Relaxed structures from a DFT study of CF4 adsorbed on a free monolayer of h-BN

They can include metastable forms and reference structures, such as a clean host or a free molecule. Learned potentials proposed many of the starting structures, and made any amorphous part.

A slab (B25CF4N25), relaxed in r2SCAN+rVV10 with the first atom held:
55
Lattice="12.5026 0 0 -6.2513 10.8276 0 0 0 17" pbc="T T F"
B 0 1.444 5.028
N 1.25 0.722 5.036
N 3.751 0.722 5.039
N 6.252 0.722 5.035
N 8.752 0.722 5.026
N 11.252 0.722 5.023
B 2.501 1.444 5.037
B 5.001 1.444 5.036
B 7.502 1.444 5.027
B 10.002 1.444 5.019
N 0 2.888 5.024
N 2.5 2.888 5.035
N 5.001 2.888 5.034
N 7.502 2.888 5.018
N 10.002 2.888 5.014
B -1.25 3.61 5.016
B 1.25 3.61 5.031
B 3.751 3.609 5.035
B 6.251 3.609 5.027
B 8.751 3.61 5.015
N -1.25 5.053 5.019
N 1.25 5.053 5.032
N 3.751 5.053 5.036
N 6.251 5.053 5.03
N 8.752 5.053 5.02
B -2.5 5.775 5.025
B 0 5.775 5.029
B 2.501 5.775 5.035
B 5.001 5.775 5.035
B 7.502 5.775 5.029
N -2.5 7.218 5.034
N 0 7.219 5.035
N 2.501 7.219 5.037
N 5.001 7.219 5.036
N 7.502 7.219 5.035
B -3.751 7.94 5.036
B -1.25 7.94 5.036
B 1.25 7.941 5.037
B 3.751 7.941 5.037
B 6.251 7.941 5.036
N -3.751 9.384 5.039
N -1.25 9.384 5.039
N 1.25 9.384 5.037
N 3.751 9.384 5.035
N 6.251 9.384 5.036
B -5.001 10.106 5.037
B -2.5 10.106 5.039
B 0 10.106 5.037
B 2.501 10.106 5.033
B 5.001 10.106 5.032
F 8.828 2.439 8.046
F -2.385 4.176 8.022
F 10.977 2.19 8.058
C 9.972 2.942 8.482
F 9.967 2.965 9.805

A slab (B25CF4N25), relaxed in r2SCAN+rVV10 with the first atom held:
55
Lattice="12.5026 0 0 -6.2513 10.8276 0 0 0 17" pbc="T T F"
B 0 1.444 5.028
N 1.25 0.723 5.038
N 3.751 0.723 5.044
N 6.252 0.723 5.047
N 8.752 0.723 5.044
N 11.253 0.723 5.029
B 2.501 1.445 5.037
B 5.001 1.445 5.045
B 7.502 1.444 5.046
B 10.003 1.444 5.036
N 0 2.888 5.023
N 2.501 2.888 5.027
N 5.002 2.888 5.043
N 7.502 2.888 5.045
N 10.003 2.888 5.035
B -1.25 3.611 5.026
B 1.251 3.61 5.026
B 3.751 3.61 5.037
B 6.252 3.61 5.045
B 8.752 3.61 5.041
N -1.25 5.054 5.025
N 1.25 5.053 5.035
N 3.751 5.054 5.041
N 6.252 5.054 5.045
N 8.752 5.054 5.041
B -2.5 5.776 5.036
B 0 5.775 5.034
B 2.501 5.775 5.041
B 5.001 5.776 5.045
B 7.502 5.776 5.044
N -2.5 7.219 5.042
N 0 7.219 5.043
N 2.501 7.219 5.045
N 5.001 7.219 5.046
N 7.502 7.219 5.045
B -3.751 7.941 5.045
B -1.25 7.941 5.044
B 1.25 7.941 5.045
B 3.751 7.941 5.045
B 6.252 7.941 5.045
N -3.751 9.385 5.046
N -1.25 9.385 5.047
N 1.251 9.385 5.047
N 3.751 9.385 5.044
N 6.252 9.385 5.043
B -5.001 10.107 5.043
B -2.5 10.107 5.046
B 0 10.107 5.048
B 2.501 10.107 5.045
B 5.001 10.107 5.039
F -0.486 4.052 8.046
F -0.769 1.908 8.051
F 1.23 2.734 8.053
C -0.009 2.899 8.491
F -0.013 2.902 9.814

A slab (B25CF4N25), relaxed in r2SCAN+rVV10 with the first atom held:
55
Lattice="12.5026 0 0 -6.2513 10.8276 0 0 0 17" pbc="T T F"
B 0 1.444 5.028
N 1.25 0.722 5.035
N 3.751 0.722 5.035
N 6.252 0.722 5.026
N 8.752 0.722 5.015
N 11.252 0.722 5.025
B 2.501 1.444 5.035
B 5.001 1.444 5.029
B 7.502 1.444 5.012
B 10.002 1.444 5.011
N 0 2.888 5.025
N 2.501 2.888 5.035
N 5.002 2.888 5.027
N 7.502 2.888 4.997
N 10.002 2.888 4.995
B -1.25 3.61 5.011
B 1.25 3.609 5.031
B 3.751 3.609 5.032
B 6.252 3.609 5.013
B 8.752 3.609 4.989
N -1.25 5.053 5.015
N 1.25 5.053 5.032
N 3.751 5.053 5.033
N 6.252 5.053 5.017
N 8.752 5.053 4.997
B -2.5 5.775 5.013
B 0 5.775 5.027
B 2.501 5.775 5.034
B 5.001 5.775 5.029
B 7.502 5.775 5.014
N -2.5 7.218 5.026
N 0 7.219 5.032
N 2.501 7.219 5.035
N 5.001 7.218 5.033
N 7.502 7.218 5.027
B -3.751 7.94 5.029
B -1.25 7.94 5.032
B 1.25 7.94 5.034
B 3.751 7.94 5.034
B 6.252 7.94 5.032
N -3.751 9.384 5.035
N -1.25 9.384 5.035
N 1.25 9.384 5.032
N 3.751 9.384 5.032
N 6.252 9.384 5.035
B -5.001 10.106 5.035
B -2.5 10.106 5.035
B 0 10.106 5.032
B 2.501 10.106 5.027
B 5.001 10.106 5.031
F 8.777 2.337 8.033
F 9.854 4.214 8.047
F 7.691 4.208 8.051
C 8.775 3.583 8.485
F 8.777 3.572 9.808
